Relaxed crystal structures

Fe5Ti3O12 (P1), relaxed in r2SCAN+U:
{"group": "P1", "cell": {"a": 7.443, "b": 5.106, "c": 5.549, "alpha": 89.36, "beta": 83.97, "gamma": 89.79}, "sites": [["Fe", "1a", 0.356, 0, 0.712], ["Fe", "1a", 0.8571, 0.5009, 0.1986], ["Fe", "1a", 0.6487, -0.0162, 0.289], ["Fe", "1a", 0.1418, 0.501, 0.7851], ["Fe", "1a", 0.8561, -0.0063, 0.7119], ["Ti", "1a", 0.3571, 0.4945, 0.2016], ["Ti", "1a", 0.1467, 0.0014, 0.2951], ["Ti", "1a", 0.6506, 0.4889, 0.7859], ["O", "1a", 0.2556, 0.3036, 0.4729], ["O", "1a", 0.3968, 0.8269, 0.3292], ["O", "1a", 0.1014, 0.8591, 0.645], ["O", "1a", 0.7531, 0.6708, 0.5073], ["O", "1a", 0.604, 0.157, 0.6633], ["O", "1a", 0.9097, 0.1454, 0.344], ["O", "1a", 0.7588, 0.7817, 0.9846], ["O", "1a", 0.8927, 0.328, 0.8587], ["O", "1a", 0.5916, 0.3574, 0.1531], ["O", "1a", 0.2398, 0.1987, 0.0226], ["O", "1a", 0.099, 0.6681, 0.1625], ["O", "1a", 0.4164, 0.6251, 0.8496]]}

Fe2TiO5 (P-1), relaxed in r2SCAN+U:
{"group": "P-1", "cell": {"a": 5.656, "b": 5.054, "c": 7.034, "alpha": 89.64, "beta": 108.44, "gamma": 63.62}, "sites": [["Fe", "1a", 0, 0, 0], ["Fe", "1b", 0, 0, 0.5], ["Fe", "2i", 0.2666, 0.3614, 0.2263], ["Ti", "2i", 0.7285, 0.6363, 0.2744], ["O", "2i", -0.0048, 0.203, 0.2491], ["O", "2i", 0.8346, 0.7406, 0.0575], ["O", "2i", 0.1681, 0.5733, 0.4514], ["O", "2i", 0.6152, 0.3452, 0.8421], ["O", "2i", 0.3734, 0.9806, 0.6546]]}

Mn2TiO5 (P-1), relaxed in r2SCAN+U:
{"group": "P-1", "cell": {"a": 5.652, "b": 4.988, "c": 7.013, "alpha": 91.83, "beta": 109.13, "gamma": 65.75}, "sites": [["Mn", "1a", 0, 0, 0], ["Mn", "1b", 0, 0, 0.5], ["Mn", "2i", 0.2623, 0.3659, 0.2267], ["Ti", "2i", 0.7334, 0.6367, 0.2729], ["O", "2i", 0.0042, 0.2071, 0.2361], ["O", "2i", 0.813, 0.7634, 0.0451], ["O", "2i", 0.1598, 0.5823, 0.4495], ["O", "2i", 0.5986, 0.3724, 0.831], ["O", "2i", 0.3509, 0.9951, 0.6412]]}

Fe3TiO6 (P1), relaxed in r2SCAN+U:
{"group": "P1", "cell": {"a": 8.838, "b": 5.097, "c": 5.526, "alpha": 63.2, "beta": 105.95, "gamma": 89.94}, "sites": [["Fe", "1a", 0.158, 0.527, 0.946], ["Fe", "1a", 0.2479, 0.2173, 0.5703], ["Fe", "1a", 0.3874, 0.7935, 0.4112], ["Fe", "1a", 0.6048, 0.1757, 0.6135], ["Fe", "1a", 0.7601, 0.7359, 0.5255], ["Fe", "1a", 0.9268, 0.2734, 0.462], ["Ti", "1a", -0.0092, 0.9733, 0.0625], ["Ti", "1a", 0.5186, 0.4858, 0.0191], ["O", "1a", 0.053, 0.5496, 0.2466], ["O", "1a", 0.1966, 0.0743, 0.2453], ["O", "1a", 0.3759, 0.5298, 0.2448], ["O", "1a", 0.5413, 0.0604, 0.2831], ["O", "1a", 0.6979, 0.4937, 0.2929], ["O", "1a", 0.8795, 0.0218, 0.2735], ["O", "1a", 0.9656, 0.4091, 0.7659], ["O", "1a", 0.1084, 0.9506, 0.7759], ["O", "1a", 0.3052, 0.4796, 0.7517], ["O", "1a", 0.457, 0.9187, 0.7517], ["O", "1a", 0.602, 0.4776, 0.7364], ["O", "1a", 0.8116, 0.9622, 0.7711]]}

Fe3TiO6 (P1), relaxed in r2SCAN+U:
{"group": "P1", "cell": {"a": 8.822, "b": 5.08, "c": 5.597, "alpha": 63.38, "beta": 107.53, "gamma": 90.35}, "sites": [["Fe", "1a", 0.513, 0.488, 0.015], ["Fe", "1a", 0.2356, 0.2081, 0.5859], ["Fe", "1a", 0.3809, 0.7951, 0.4126], ["Fe", "1a", 0.579, 0.1914, 0.6028], ["Fe", "1a", 0.738, 0.7372, 0.5268], ["Fe", "1a", 0.9087, 0.266, 0.471], ["Ti", "1a", 0.9739, 0.9652, 0.0768], ["Ti", "1a", 0.1539, 0.5115, 0.9696], ["O", "1a", 0.0351, 0.5451, 0.2597], ["O", "1a", 0.1688, 0.0809, 0.2506], ["O", "1a", 0.3554, 0.496, 0.2711], ["O", "1a", 0.5474, 0.0599, 0.2971], ["O", "1a", 0.6935, 0.513, 0.3083], ["O", "1a", 0.8642, 0.0099, 0.2884], ["O", "1a", 0.9513, 0.4176, 0.7739], ["O", "1a", 0.0971, 0.9309, 0.8021], ["O", "1a", 0.2812, 0.4564, 0.7839], ["O", "1a", 0.4433, 0.9168, 0.7574], ["O", "1a", 0.6048, 0.4758, 0.7457], ["O", "1a", 0.7947, 0.9616, 0.7646]]}

Fe3TiO6 (P1), relaxed in r2SCAN+U:
{"group": "P1", "cell": {"a": 8.828, "b": 5.075, "c": 5.444, "alpha": 63.27, "beta": 106.3, "gamma": 90.22}, "sites": [["Fe", "1a", 0.158, 0.527, 0.946], ["Fe", "1a", 0.2534, 0.2081, 0.5787], ["Fe", "1a", 0.4022, 0.7817, 0.4481], ["Fe", "1a", 0.6464, 0.0355, 0.9401], ["Fe", "1a", 0.7601, 0.7098, 0.579], ["Fe", "1a", 0.9117, 0.2722, 0.4489], ["Ti", "1a", 1.0003, 0.9578, 0.0665], ["Ti", "1a", 0.5167, 0.462, 0.0797], ["O", "1a", 0.0645, 0.5462, 0.254], ["O", "1a", 0.1996, 0.067, 0.2551], ["O", "1a", 0.3675, 0.5223, 0.2566], ["O", "1a", 0.5501, 0.0402, 0.269], ["O", "1a", 0.6956, 0.5529, 0.2737], ["O", "1a", 0.866, 0.0068, 0.2604], ["O", "1a", 0.9581, 0.4199, 0.769], ["O", "1a", 0.1169, 0.958, 0.7747], ["O", "1a", 0.305, 0.4654, 0.7617], ["O", "1a", 0.4464, 0.9221, 0.7622], ["O", "1a", 0.6051, 0.4942, 0.7605], ["O", "1a", 0.8142, 0.9489, 0.775]]}

Fe5Ti2O10 (P1), relaxed in r2SCAN+U:
{"group": "P1", "cell": {"a": 7.954, "b": 5.085, "c": 5.496, "alpha": 64.05, "beta": 96.92, "gamma": 71.2}, "sites": [["Fe", "1a", 0.411, 0.767, 0.055], ["Fe", "1a", 0.1291, 0.6318, 0.5965], ["Fe", "1a", 0.8787, 0.377, 0.3796], ["Fe", "1a", 0.6989, 0.8568, 0.5626], ["Fe", "1a", 0.3094, 0.1392, 0.4304], ["Ti", "1a", 0.0051, 0.0082, -0.0128], ["Ti", "1a", 0.5948, 0.2213, 0.9466], ["O", "1a", 0.0782, 0.5321, 0.2665], ["O", "1a", 0.2371, 0.9312, 0.2382], ["O", "1a", 0.4699, 0.3076, 0.2358], ["O", "1a", 0.6344, 0.7698, 0.2382], ["O", "1a", 0.8449, 0.1063, 0.2228], ["O", "1a", 0.9413, 0.4454, 0.7312], ["O", "1a", 0.7619, 0.0699, 0.7685], ["O", "1a", 0.5218, 0.6733, 0.7597], ["O", "1a", 0.3784, 0.2245, 0.7555], ["O", "1a", 0.1545, 0.8976, 0.7596]]}
